Relaxed structures from a DFT study of one Xe atom in amorphous Si4O5N2

They can include metastable forms, forms that only their symmetry keeps from distorting, and reference structures, such as a clean host or a free molecule. Many lattices were held, and may come from another functional. Learned potentials proposed many of the starting structures, and made any amorphous part.

A cell of the film with one added Xe (20 N, 50 O, 40 Si and 1 Xe atoms), relaxed in r2SCAN+rVV10:
111
Lattice="11.5754 -0.0399 0.2041 -0.0436 11.2367 -0.0769 0.205 -0.0752 11.602" pbc="T T T"
N 1.141 5.133 0.27
O 4.795 6.023 0.332
Si 11.477 6.277 0.257
O 3.184 8.762 0.282
O 0.65 7.75 0.375
O 8.946 8.001 0.439
O 8.933 1.248 0.519
Si 10.391 0.543 0.69
O 6.302 0.941 1.002
Si 1.959 8.298 1.221
O 6.095 8.823 1.383
N 10.286 5.961 1.53
Si 2.416 0.081 1.758
Si 4.142 6.026 1.821
Si 1.818 5.389 1.898
Si 9.458 7.475 1.887
O 11.109 3.132 2.01
N 2.64 6.898 1.954
N 1.477 9.804 1.993
O 3.95 11.049 2.029
N 3.261 4.478 2.173
N 10.97 0.368 2.309
Si 5.297 0.786 2.274
N 1.906 1.641 2.426
O 10.493 8.674 2.411
Si 10.702 4.634 2.599
Si 0.181 1.881 2.661
O 4.636 2.217 2.653
O 5.326 6.676 2.723
Si 6.426 7.883 2.662
Si 11.437 9.979 2.732
Si 3.176 2.882 2.934
N 8.09 7.328 2.902
N 0.608 5.285 3.102
O 6.158 0.136 3.46
O 9.65 4.278 3.809
N 6.505 8.752 4.16
O 11.552 10.094 4.348
N 11.431 2.328 4.504
Si 8.047 8.029 4.492
N 2.746 3.05 4.596
O 9.099 9.231 4.614
Si 6.227 10.354 4.63
Xe 6.278 4.267 4.686
Si 0.55 5.814 4.732
O 8.705 1.928 4.795
Si 9.873 3.056 4.879
Si 1.131 2.982 5.258
O 10.627 6.457 5.305
Si 10.333 9.93 5.369
N 1.36 7.105 5.508
O 4.953 10.405 5.62
O 7.382 11.009 5.573
O 0.713 4.505 5.667
O 8.111 7.024 5.751
Si 8.559 0.836 6.011
O 9.995 0.096 6.084
O 4.543 1.671 6.118
Si 3.316 2.7 6.196
O 9.828 3.555 6.434
Si 11.342 7.463 6.398
O 10.714 8.924 6.546
N 1.697 2.268 6.717
Si 4.813 0.275 6.859
Si 1.899 7.199 7.134
O 2.627 8.624 7.181
O 3.797 3.829 7.258
Si 8.016 6.697 7.326
N 8.424 1.549 7.557
O 7.21 5.327 7.614
O 3.455 11.068 7.586
O 2.832 6.095 7.772
N 0.304 7.242 7.812
O 6.009 0.408 7.942
Si 9.561 2.818 7.877
O 7.15 7.906 7.936
O 9.428 6.587 8.107
Si 3.434 9.567 8.155
Si 1.032 2.434 8.291
O 4.959 9.067 8.344
O 10.979 2.315 8.444
O 6.338 2.964 8.43
Si 3.001 4.636 8.415
Si 7.024 1.495 8.545
Si 7.232 4.253 8.828
Si 5.902 7.924 8.937
O 8.798 3.776 8.961
N 1.548 3.91 9.031
Si 10.582 7.195 9.113
O 1.623 1.219 9.222
O 5.055 6.58 9.164
O 2.781 9.601 9.607
O 9.894 8.582 9.672
N 3.676 4.654 10.006
O 7.364 1.274 10.115
O 6.574 4.814 10.199
Si 5.089 5.495 10.389
O 10.992 6.274 10.399
O 6.498 8.085 10.433
Si 2.176 4.097 10.673
Si 1.701 1.256 10.839
Si 3.515 10.013 10.977
O 5.137 10.234 10.986
Si 9.337 9.213 11.071
N 7.875 10.146 11.219
O 2.371 2.646 11.34
Si 7.726 0.602 11.54
O 11.715 1.287 11.485
Si 6.404 9.305 11.462
N 2.636 0.08 11.628
O 10.5 10.207 11.598

A cell of the film with one added Xe (20 N, 50 O, 40 Si and 1 Xe atoms), relaxed in r2SCAN+rVV10:
111
Lattice="11.5754 -0.0399 0.2041 -0.0436 11.2367 -0.0769 0.205 -0.0752 11.602" pbc="T T T"
N 2.462 0.212 0.061
N 1.132 5.181 0.301
Si 11.462 6.306 0.282
O 3.178 8.795 0.271
O 4.834 6.031 0.363
O 0.647 7.779 0.382
O 8.96 1.241 0.532
O 8.894 7.984 0.503
Si 10.412 0.52 0.702
O 6.304 1.021 1.004
Si 1.97 8.312 1.22
O 6.024 8.765 1.383
N 10.279 5.965 1.557
Si 2.436 0.098 1.792
Si 4.149 6.016 1.843
Si 1.819 5.411 1.919
Si 9.435 7.462 1.934
O 11.132 3.128 2.025
N 2.656 6.915 1.956
N 1.496 9.813 2.01
O 3.974 11.09 2.061
N 3.258 4.489 2.196
N 10.993 0.36 2.327
Si 5.321 0.834 2.29
O 10.503 8.651 2.425
N 1.923 1.649 2.469
Si 10.708 4.631 2.608
Si 0.195 1.881 2.688
O 4.67 2.258 2.723
Si 6.381 7.858 2.68
Si 11.45 9.96 2.746
O 5.329 6.61 2.787
N 8.047 7.316 2.922
Si 3.19 2.899 2.972
N 0.61 5.29 3.119
O 6.218 0.146 3.428
O 9.638 4.263 3.795
N 6.433 8.757 4.17
O 11.537 10.026 4.369
N 11.438 2.337 4.533
Si 7.986 8.052 4.484
O 8.995 9.304 4.479
N 2.766 3.066 4.631
Si 6.209 10.382 4.618
Si 0.539 5.806 4.748
O 8.665 1.973 4.816
Si 9.867 3.067 4.887
Si 1.147 2.989 5.288
O 10.577 6.336 5.314
Si 10.242 9.891 5.299
N 1.266 7.141 5.532
O 4.912 10.523 5.572
O 7.35 11.031 5.59
O 0.753 4.516 5.694
O 8.092 7.046 5.737
O 9.962 0.081 5.993
Si 8.543 0.851 6.007
O 4.598 1.802 6.221
Si 3.337 2.795 6.249
O 9.842 3.573 6.437
Si 11.213 7.394 6.399
O 10.431 8.779 6.428
N 1.727 2.333 6.77
Si 4.829 0.348 6.865
Si 1.801 7.292 7.157
O 2.51 8.731 7.188
O 3.769 3.995 7.257
Si 7.961 6.671 7.299
O 7.149 5.29 7.538
N 8.467 1.548 7.571
O 3.467 11.129 7.581
O 2.776 6.248 7.846
N 0.194 7.279 7.819
O 6.041 0.395 7.944
Si 9.577 2.854 7.887
O 7.113 7.885 7.914
O 9.36 6.525 8.108
Si 3.41 9.623 8.134
Si 1.071 2.573 8.338
O 4.918 9.061 8.278
O 6.338 2.935 8.448
Si 2.988 4.775 8.449
O 11.015 2.456 8.494
Xe 11.473 10.595 8.54
Si 7.058 1.481 8.558
Si 7.205 4.255 8.793
O 8.775 3.806 8.943
Si 5.871 7.95 8.918
N 1.533 4.059 9.068
Si 10.484 7.156 9.14
O 5.04 6.606 9.182
O 1.796 1.452 9.294
O 2.81 9.672 9.61
O 9.713 8.48 9.735
N 3.68 4.707 10.035
O 7.408 1.25 10.121
O 6.577 4.842 10.168
Si 5.105 5.525 10.409
O 10.967 6.272 10.425
O 6.476 8.142 10.405
Si 2.18 4.169 10.707
Si 1.749 1.344 10.903
Si 3.522 10.063 10.99
O 5.14 10.278 11.012
Si 9.279 9.188 11.137
N 7.849 10.15 11.309
O 2.352 2.745 11.447
O 11.742 1.25 11.482
Si 6.374 9.311 11.49
Si 7.736 0.615 11.572
O 10.473 10.168 11.639

A cell of the film with one added Xe (20 N, 50 O, 40 Si and 1 Xe atoms), relaxed in r2SCAN+rVV10:
111
Lattice="11.5754 -0.0399 0.2041 -0.0436 11.2367 -0.0769 0.205 -0.0752 11.602" pbc="T T T"
N 1.171 5.114 0.246
Si 11.507 6.259 0.231
O 4.803 6.036 0.293
O 0.68 7.732 0.35
O 3.205 8.742 0.254
O 8.987 7.968 0.407
O 8.955 1.203 0.482
Si 10.419 0.513 0.657
O 6.308 0.884 0.969
Si 1.987 8.278 1.199
O 6.112 8.752 1.344
Xe 7.338 4.008 1.548
N 10.332 5.952 1.516
Si 2.436 0.063 1.737
Si 4.177 6.002 1.797
Si 1.853 5.37 1.872
N 2.675 6.88 1.935
Si 9.494 7.458 1.862
O 11.12 3.12 1.998
N 1.501 9.785 1.97
O 3.967 11.029 2.015
N 3.297 4.453 2.141
N 10.992 0.352 2.28
Si 5.318 0.757 2.256
N 1.926 1.625 2.407
O 10.514 8.665 2.388
Si 0.198 1.867 2.642
Si 10.738 4.628 2.591
Si 6.455 7.839 2.639
O 4.668 2.187 2.675
O 5.367 6.614 2.722
Si 11.461 9.966 2.705
Si 3.202 2.862 2.918
N 8.126 7.309 2.872
N 0.65 5.27 3.081
O 6.199 0.094 3.418
O 9.709 4.303 3.832
N 6.535 8.719 4.134
O 11.572 10.087 4.32
N 11.447 2.313 4.488
Si 8.078 7.994 4.464
N 2.765 3.05 4.576
O 9.125 9.197 4.618
Si 6.259 10.323 4.596
Si 0.579 5.816 4.705
O 8.689 1.972 4.787
Si 9.897 3.061 4.878
Si 1.147 2.98 5.236
O 10.664 6.486 5.261
Si 10.354 9.932 5.344
N 1.397 7.103 5.481
O 7.405 11.001 5.535
O 0.724 4.503 5.643
O 4.977 10.386 5.574
O 8.132 6.955 5.693
O 10.007 0.111 6.022
Si 8.565 0.843 5.978
O 4.57 1.66 6.066
Si 3.334 2.679 6.17
O 9.869 3.536 6.439
Si 11.381 7.482 6.361
O 10.77 8.95 6.532
N 1.712 2.257 6.692
Si 4.833 0.26 6.808
Si 1.919 7.172 7.115
O 3.828 3.796 7.238
O 2.666 8.586 7.18
Si 8.027 6.628 7.267
N 8.44 1.528 7.538
O 7.225 5.244 7.508
O 3.469 11.051 7.527
O 2.836 6.048 7.731
N 0.314 7.22 7.776
O 6.024 0.389 7.897
Si 9.579 2.793 7.873
O 7.141 7.83 7.864
O 9.425 6.543 8.083
Si 3.47 9.559 8.124
Si 1.049 2.407 8.271
O 5.005 9.087 8.306
O 10.995 2.283 8.445
O 6.339 2.927 8.432
Si 3.019 4.601 8.388
Si 7.037 1.463 8.524
Si 7.235 4.228 8.773
O 8.8 3.752 8.946
Si 5.918 7.913 8.889
N 1.568 3.881 9.011
O 5.01 6.613 9.138
Si 10.59 7.157 9.077
O 1.652 1.192 9.197
O 9.909 8.55 9.635
O 2.82 9.603 9.577
N 3.695 4.635 9.977
O 7.378 1.223 10.09
O 6.576 4.861 10.109
Si 5.087 5.513 10.346
O 11.021 6.251 10.371
O 6.549 8.059 10.373
Si 2.2 4.075 10.65
Si 1.73 1.234 10.814
Si 9.369 9.181 11.04
Si 3.547 9.993 10.956
O 5.17 10.191 10.963
N 7.903 10.103 11.204
O 2.399 2.624 11.315
Si 6.435 9.255 11.431
Si 7.742 0.556 11.516
O 11.743 1.265 11.461
N 2.667 0.062 11.608
O 10.535 10.178 11.561

A cell of the film with one added Xe (20 N, 50 O, 40 Si and 1 Xe atoms), relaxed in r2SCAN+rVV10:
111
Lattice="11.6314 -0.2561 0.1706 -0.2457 10.8403 -0.216 0.1691 -0.2202 11.2723" pbc="T T T"
O 3.568 6.215 0.081
Si 8.529 3.518 0.261
N 10.954 8.929 0.332
N 8.059 8.611 0.538
O 5.244 1.014 0.603
O 1.764 7.819 0.742
O 7.967 4.917 0.939
O 10.535 0.665 1.045
O 7.739 0.46 1.059
O 5.455 5.018 1.104
N 2.709 2.027 1.15
Si 9.612 8.445 1.318
Si 0.386 8.451 1.288
Si 2.906 6.876 1.409
O 9.164 2.762 1.524
Si 7.675 9.892 1.623
Si 4.151 1.336 1.742
O 0.183 2.963 1.819
Si 6.772 5.115 2.023
Si 10.408 1.891 2.068
N 10.614 7.23 2.059
Si 1.638 2.536 2.413
O 2.03 5.972 2.387
O 4.086 7.447 2.418
N 0.861 9.485 2.52
N 9.088 9.597 2.525
O 3.707 -0.043 2.558
O 6.405 9.783 2.632
O 6.585 6.548 2.785
O 4.643 2.418 2.85
O 6.8 3.935 3.118
Si 2.056 10.578 3.127
N 1.46 1.227 3.49
O 2.023 3.725 3.461
Si 5.163 6.909 3.529
O 11.398 5.029 3.615
Si 1.393 5.186 3.627
Si 10.581 6.446 3.579
N 10.225 1.307 3.659
O 6.805 1.42 3.745
Si 5.918 2.753 3.778
Si 9.4 10.547 3.888
O 9.072 6.191 4.141
Si 0.312 9.281 4.149
Si 6.743 -0.124 4.174
O 4.632 5.545 4.298
Si 11.657 1.008 4.596
N 11.483 7.444 4.675
N 1.891 9.831 4.681
O 5.446 7.919 4.753
N 10.834 10.236 4.8
N 7.956 10.512 4.844
O 5.224 10.416 4.889
O 1.702 5.837 5.105
N 5.55 3.187 5.405
Si 5.408 4.91 5.598
O 6.849 5.649 5.593
Si 8.442 5.788 5.588
O 0.225 2.271 5.683
Si 0.745 6.974 5.781
Si 5.192 9.086 5.83
O 9.054 4.349 5.991
Si 2.254 9.506 6.284
O 8.99 1.839 6.492
O 3.774 9.082 6.518
Si 8.127 0.483 6.576
O 1.462 8.137 6.631
O 8.849 6.888 6.707
O 3.89 1.476 6.802
Si 5.404 2.101 6.767
O 6.607 1.004 6.875
O 4.679 5.229 7.019
O 11.323 6.111 6.997
O 6.212 9.073 7.081
Si 9.083 3.288 7.189
Si 11.594 1.972 7.442
O 2.081 -0.147 7.531
Si 10.107 6.931 7.732
N 8.413 10.357 7.668
O 11.168 0.457 7.803
O 1.498 2.525 7.959
N 10.583 3.239 7.991
O 10.443 8.514 7.978
Si 2.883 1.163 8.056
N 5.497 2.939 8.221
Si 10.021 10.093 8.21
O 8.001 3.679 8.334
Si 4.668 4.42 8.44
Si 7.157 9.422 8.354
O 3.125 4.404 8.904
O 9.925 5.893 8.996
O 7.662 7.983 9.012
Si 1.721 3.725 9.228
Si 6.729 3.362 9.332
Si 10.633 4.432 9.261
O 0.606 4.888 9.25
N 3.388 1.348 9.578
Xe 3.402 8.692 9.564
N 5.761 4.819 9.714
O 10.113 10.355 9.789
N 6.65 10.004 9.94
O 1.428 2.884 10.55
O 9.877 3.782 10.536
Si 7.123 8.311 10.528
N 7.399 2.358 10.648
O 1.25 0.236 10.813
Si 2.304 1.5 10.814
O 6.031 7.204 11.002
Si 11.138 10.308 11.038
Si 6.874 0.663 11.141
Si 5.321 5.731 11.078

A cell of the film with one added Xe (20 N, 50 O, 40 Si and 1 Xe atoms), relaxed in r2SCAN+rVV10:
111
Lattice="11.6314 -0.2561 0.1706 -0.2457 10.8403 -0.216 0.1691 -0.2202 11.2723" pbc="T T T"
Si 8.25 3.291 0.139
O 3.559 6.329 0.216
O 6.797 9.88 0.192
N 11.228 9.079 0.463
N 8.335 8.071 0.638
O 5.244 1.008 0.85
O 10.814 0.759 0.946
O 7.929 4.712 0.892
O 5.42 4.911 1.032
O 2.102 8.286 1.005
N 2.613 1.882 1.25
O 8.924 2.377 1.301
Si 9.843 8.465 1.315
Si 0.618 8.692 1.527
Si 3.05 7.105 1.552
Si 7.597 9.436 1.572
O 0.074 3.092 1.813
Si 4.082 1.36 1.933
Si 6.751 4.989 1.943
Si 10.353 1.9 1.96
N 10.865 7.401 2.189
Si 1.53 2.613 2.408
N 9.083 9.692 2.355
O 2.076 6.317 2.55
O 4.319 7.577 2.465
O 6.708 6.444 2.644
O 6.443 9.667 2.669
O 4.532 2.619 2.836
N 0.997 9.61 2.868
O 3.745 0.12 2.962
O 6.801 3.877 3.109
O 2.041 3.9 3.264
Si 5.389 6.906 3.478
N 1.384 1.404 3.603
O 6.601 1.35 3.649
N 10.163 1.369 3.569
Si 1.432 5.329 3.639
Si 2.307 -0.046 3.71
O 11.438 5.164 3.659
Si 10.658 6.598 3.673
Si 5.84 2.756 3.752
Si 9.601 -0.234 3.991
Si 6.715 -0.168 4.148
O 4.698 5.613 4.224
O 9.117 6.341 4.164
Si 0.312 9.427 4.441
Si 11.535 1.131 4.626
O 5.968 7.859 4.639
N 10.72 10.343 4.797
N 7.952 10.549 4.773
N 11.488 7.554 4.856
O 5.234 10.304 4.889
N 1.803 10.159 5.119
O 1.697 5.846 5.18
N 5.413 3.192 5.357
Si 5.385 4.929 5.542
O 6.881 5.533 5.55
Si 8.459 5.793 5.554
O 0.106 2.342 5.735
Si 5.296 8.884 5.67
O 9.123 4.356 5.866
Si 0.745 6.973 5.882
O 3.797 8.437 5.927
O 9.078 1.866 6.374
Si 2.524 9.314 6.414
Si 8.192 0.538 6.498
O 6.725 1.175 6.706
Si 5.42 2.119 6.712
O 1.462 8.143 6.703
O 8.781 6.807 6.779
O 4.62 5.365 6.902
O 6.11 9.013 7.037
O 4.236 1.056 7.054
Si 9.056 3.317 7.086
O 11.314 6.098 7.091
Si 11.53 1.975 7.506
N 8.311 10.455 7.693
O 11.134 0.408 7.816
Si 10.054 6.881 7.784
O 2.947 9.97 7.864
N 10.468 3.243 7.988
O 10.301 8.485 7.99
O 1.298 2.606 8.066
N 5.348 3.077 8.09
O 7.873 3.738 8.146
Si 9.926 10.081 8.231
Si 4.498 4.55 8.308
Si 6.857 9.713 8.294
Si 4.252 0.286 8.524
O 2.944 4.548 8.698
O 9.834 5.848 9.056
N 5.891 -0.083 9.21
Si 6.59 3.533 9.156
Si 1.637 3.739 9.182
O 7.409 8.469 9.208
Si 10.47 4.337 9.308
O 0.4 4.716 9.53
Xe 1.771 7.494 9.466
N 5.581 4.936 9.602
O 10.155 10.259 9.821
N 3.96 1.202 9.965
O 9.592 3.557 10.421
O 1.391 0.335 10.477
Si 5.673 1.088 10.53
N 6.968 2.438 10.481
O 1.921 2.962 10.543
Si 2.505 1.49 10.843
Si 7.265 8.163 10.778
Si 11.329 10.355 10.942
Si 5.252 5.714 11.079
O 6.089 7.104 11.065

A cell of the film with one added Xe (20 N, 50 O, 40 Si and 1 Xe atoms), relaxed in r2SCAN+rVV10:
111
Lattice="11.6314 -0.2561 0.1706 -0.2457 10.8403 -0.216 0.1691 -0.2202 11.2723" pbc="T T T"
Si 8.238 3.287 0.086
O 3.512 6.34 0.144
O 6.702 9.865 0.164
N 11.202 9.127 0.502
N 8.315 8.116 0.644
Xe 11.365 5.428 0.666
O 5.22 1.036 0.847
O 7.892 4.721 0.808
O 10.799 0.819 0.899
O 1.978 8.213 0.9
O 5.379 4.911 1.009
N 2.596 1.965 1.244
O 8.907 2.417 1.287
Si 9.793 8.58 1.368
Si 3.001 7.106 1.497
Si 7.513 9.473 1.542
Si 0.601 8.77 1.577
Si 4.064 1.419 1.926
O 0.058 3.071 1.883
Si 6.733 4.986 1.895
Si 10.321 1.91 1.955
N 8.984 9.837 2.288
O 4.303 7.578 2.377
N 10.791 7.686 2.43
Si 1.526 2.64 2.455
O 2.117 6.347 2.608
O 6.685 6.435 2.618
O 6.367 9.644 2.657
O 4.53 2.686 2.806
N 1.139 9.584 2.933
O 3.763 0.205 3.001
O 6.819 3.866 3.059
O 1.982 3.936 3.335
Si 5.344 6.901 3.425
O 6.565 1.331 3.627
N 1.391 1.395 3.614
N 10.119 1.394 3.559
Si 5.846 2.762 3.721
Si 1.44 5.396 3.716
Si 2.357 -0.023 3.797
O 11.445 5.296 3.752
Si 10.652 6.727 3.82
Si 9.543 -0.202 3.97
Si 6.658 -0.19 4.135
O 4.666 5.593 4.169
O 9.105 6.425 4.233
Si 0.333 9.453 4.471
Si 11.507 1.123 4.575
O 5.872 7.845 4.62
N 10.7 10.334 4.708
N 7.902 10.513 4.756
O 5.178 10.289 4.881
N 11.525 7.616 5.013
N 1.78 10.168 5.23
N 5.404 3.18 5.329
O 1.723 5.896 5.261
Si 5.358 4.922 5.492
O 6.85 5.526 5.492
Si 8.419 5.796 5.568
O 0.057 2.324 5.685
Si 5.236 8.873 5.673
O 9.097 4.357 5.841
Si 0.766 6.994 6.019
O 3.745 8.443 5.991
O 8.994 1.845 6.268
Si 8.141 0.508 6.476
Si 2.479 9.295 6.544
O 6.67 1.131 6.695
Si 5.384 2.098 6.685
O 8.697 6.787 6.818
O 4.617 5.369 6.859
Si 9.011 3.272 7.019
O 1.483 8.086 6.963
O 6.083 9.014 7.023
O 4.19 1.045 7.057
O 11.254 6.082 7.109
Si 11.506 1.904 7.447
O 11.106 0.335 7.74
N 8.277 10.453 7.687
Si 9.987 6.85 7.798
N 10.408 3.132 7.925
O 1.304 2.501 7.97
O 10.24 8.448 8.026
O 2.923 9.968 7.975
N 5.333 3.068 8.052
O 7.846 3.711 8.095
Si 9.889 10.054 8.22
Si 4.501 4.547 8.259
Si 6.816 9.716 8.29
Si 4.223 0.311 8.548
O 2.946 4.526 8.619
Si 1.635 3.694 9.023
O 9.755 5.774 9.029
Si 6.573 3.522 9.119
O 0.421 4.733 9.12
N 5.857 -0.072 9.215
Si 10.442 4.274 9.195
O 7.38 8.473 9.2
N 5.565 4.927 9.567
O 10.161 10.274 9.799
N 3.941 1.264 9.969
O 9.577 3.469 10.324
O 1.817 2.977 10.448
O 1.398 0.344 10.495
Si 5.65 1.111 10.526
N 6.948 2.436 10.453
Si 2.473 1.545 10.835
Si 7.24 8.153 10.768
Si 5.215 5.703 11.044
O 6.085 7.073 11.045
Si 11.567 -0.459 11.148

A cell of the film with one added Xe (20 N, 50 O, 40 Si and 1 Xe atoms), relaxed in r2SCAN+rVV10:
111
Lattice="11.6314 -0.2561 0.1706 -0.2457 10.8403 -0.216 0.1691 -0.2202 11.2723" pbc="T T T"
Si 8.256 3.351 0.182
O 3.563 6.379 0.154
N 11.256 9.105 0.484
O 6.661 9.774 0.457
N 8.367 8.05 0.676
O 5.223 0.982 0.879
O 7.882 4.779 0.894
O 2.09 8.257 0.889
O 10.732 0.77 0.957
O 5.373 4.954 1.133
N 2.616 1.894 1.301
Si 9.884 8.456 1.336
O 8.962 2.487 1.365
Si 3.061 7.121 1.509
Si 0.662 8.697 1.52
Si 7.606 9.306 1.717
O 0.107 3.063 1.879
Si 4.078 1.34 1.967
Si 10.361 1.911 2.009
Si 6.738 5.024 1.993
N 10.935 7.394 2.192
N 9.116 9.638 2.419
Si 1.56 2.6 2.484
O 2.115 6.292 2.502
O 4.306 7.584 2.476
O 6.696 6.474 2.721
O 4.576 2.592 2.845
O 6.5 9.461 2.87
N 1.073 9.559 2.901
O 3.764 0.103 3.002
O 6.843 3.842 3.09
O 2.109 3.88 3.326
Si 5.35 6.92 3.536
O 6.665 1.266 3.566
N 10.195 1.339 3.608
N 1.423 1.373 3.667
Si 5.916 2.683 3.716
O 11.546 5.138 3.69
Si 1.538 5.335 3.657
Si 10.749 6.557 3.659
Si 2.345 -0.081 3.778
Si 9.638 -0.265 4.029
O 9.186 6.189 3.99
Si 6.75 -0.214 4.191
O 4.688 5.567 4.207
Si 0.347 9.383 4.467
Si 11.565 1.105 4.677
N -0.086 7.766 4.726
O 5.85 7.816 4.79
N 10.761 10.308 4.825
N 7.989 10.526 4.811
O 5.221 10.328 4.893
O 1.832 5.897 5.178
N 1.82 10.092 5.189
N 5.481 3.096 5.32
O 6.934 5.427 5.384
Si 8.527 5.705 5.398
Si 5.408 4.83 5.481
O 0.148 2.325 5.781
Si 5.288 8.963 5.767
O 9.151 4.309 5.888
Si 0.849 6.962 5.934
O 3.829 8.52 6.174
O 9.125 1.858 6.346
Si 8.241 0.539 6.505
O 9.038 6.825 6.458
Si 2.493 9.333 6.581
O 6.767 1.155 6.714
Si 5.437 2.051 6.691
O 4.544 5.141 6.823
O 1.5 8.093 6.888
O 4.244 0.991 7.056
Si 9.064 3.278 7.111
O 11.433 6.037 7.125
O 6.165 9.289 7.067
Si 11.554 1.966 7.552
Si 10.127 6.864 7.665
O 11.202 0.386 7.836
N 8.619 -0.293 7.952
N 10.468 3.216 8.029
Xe 6.71 6.648 8.024
O 10.296 8.471 7.951
O 2.846 10.048 8.027
N 5.343 2.991 8.079
O 1.287 2.63 8.157
O 7.856 3.62 8.17
Si 9.965 10.074 8.242
Si 4.439 4.428 8.307
Si 6.89 9.932 8.377
Si 4.211 0.351 8.592
O 2.892 4.6 8.692
O 9.781 5.845 8.926
Si 6.561 3.44 9.183
Si 1.6 3.811 9.237
N 5.86 0.034 9.268
Si 10.453 4.372 9.296
O 7.501 8.864 9.437
O 0.377 4.827 9.536
N 5.432 4.706 9.716
O 10.195 10.231 9.827
N 3.93 1.302 10.012
O 9.571 3.639 10.44
O 1.367 0.422 10.533
N 6.984 2.427 10.548
Si 5.64 1.156 10.592
O 1.893 3.058 10.618
Si 2.479 1.574 10.896
Si 7.251 8.198 10.879
O 6.158 7.013 11
Si 5.237 5.661 11.1
Si 11.571 -0.455 11.191

A cell of the film (20 N, 50 O and 40 Si atoms), relaxed in r2SCAN+rVV10:
110
Lattice="11.6314 -0.2561 0.1706 -0.2457 10.8403 -0.216 0.1691 -0.2202 11.2723" pbc="T T T"
O 3.555 6.278 0.024
Si 8.516 3.521 0.27
N 10.957 8.955 0.341
N 8.057 8.6 0.546
O 5.246 0.999 0.623
O 1.822 7.96 0.676
O 7.939 4.918 0.94
O 10.512 0.683 1.02
O 7.732 0.445 1.06
O 5.426 5.066 1.097
N 2.705 1.979 1.158
Si 0.416 8.498 1.282
Si 9.624 8.453 1.32
Si 2.9 6.944 1.354
O 9.157 2.774 1.537
Si 7.67 9.881 1.633
Si 4.153 1.319 1.76
O 0.185 2.947 1.817
Si 6.743 5.125 2.023
Si 10.402 1.893 2.065
N 10.646 7.252 2.055
O 1.963 6.057 2.307
Si 1.644 2.53 2.407
O 4.076 7.445 2.406
N 0.885 9.498 2.549
N 9.09 9.598 2.528
O 3.731 -0.043 2.613
O 6.403 9.764 2.646
O 4.624 2.429 2.848
O 6.566 6.552 2.802
O 6.773 3.931 3.105
Si 2.075 10.59 3.175
O 2.057 3.775 3.374
N 1.48 1.248 3.524
Si 5.131 6.901 3.533
O 11.399 5.036 3.593
Si 1.399 5.221 3.559
Si 10.59 6.459 3.571
N 10.232 1.305 3.655
O 6.769 1.403 3.748
Si 5.9 2.748 3.778
Si 9.402 10.549 3.89
O 9.079 6.193 4.13
Si 6.73 -0.141 4.187
Si 0.322 9.286 4.172
O 4.621 5.521 4.287
Si 11.659 1.017 4.605
N 11.485 7.45 4.683
N 1.905 9.828 4.727
O 5.357 7.894 4.785
N 10.838 10.242 4.806
N 7.955 10.515 4.841
O 5.218 10.386 4.912
O 1.721 5.847 5.047
N 5.54 3.176 5.409
Si 5.407 4.903 5.591
O 6.851 5.639 5.573
Si 8.446 5.78 5.575
O 0.22 2.28 5.693
Si 0.761 6.957 5.767
Si 5.172 9.068 5.871
O 9.056 4.342 5.986
Si 2.265 9.481 6.335
O 8.986 1.839 6.49
Si 8.127 0.482 6.574
O 1.501 8.088 6.641
O 3.792 9.111 6.649
O 8.855 6.875 6.698
O 3.889 1.443 6.819
Si 5.397 2.088 6.773
O 6.604 0.994 6.878
O 4.688 5.232 7.015
O 11.334 6.089 6.978
O 6.242 9.036 7.075
Si 9.083 3.286 7.189
Si 11.598 1.966 7.454
O 2.069 -0.187 7.587
Si 10.122 6.918 7.714
N 8.418 10.354 7.661
O 11.171 0.448 7.797
O 1.498 2.503 7.981
N 10.58 3.229 8.001
O 10.458 8.504 7.952
Si 2.898 1.116 8.084
N 5.494 2.935 8.222
Si 10.025 10.079 8.195
O 7.998 3.676 8.334
Si 4.67 4.418 8.432
Si 7.168 9.417 8.352
O 3.126 4.395 8.888
O 9.939 5.889 8.986
O 7.695 7.993 9.021
Si 1.727 3.715 9.232
Si 6.727 3.361 9.333
Si 10.631 4.424 9.267
O 0.605 4.868 9.267
N 3.422 1.293 9.6
N 5.76 4.823 9.708
O 10.099 10.336 9.776
N 6.634 10.001 9.931
O 9.862 3.79 10.544
Si 7.129 8.323 10.525
O 1.479 2.88 10.563
N 7.391 2.355 10.654
O 1.234 0.241 10.785
Si 2.321 1.472 10.817
O 5.997 7.243 10.959
Si 11.125 10.321 11.024
Si 6.866 0.655 11.144
Si 5.308 5.762 11.054
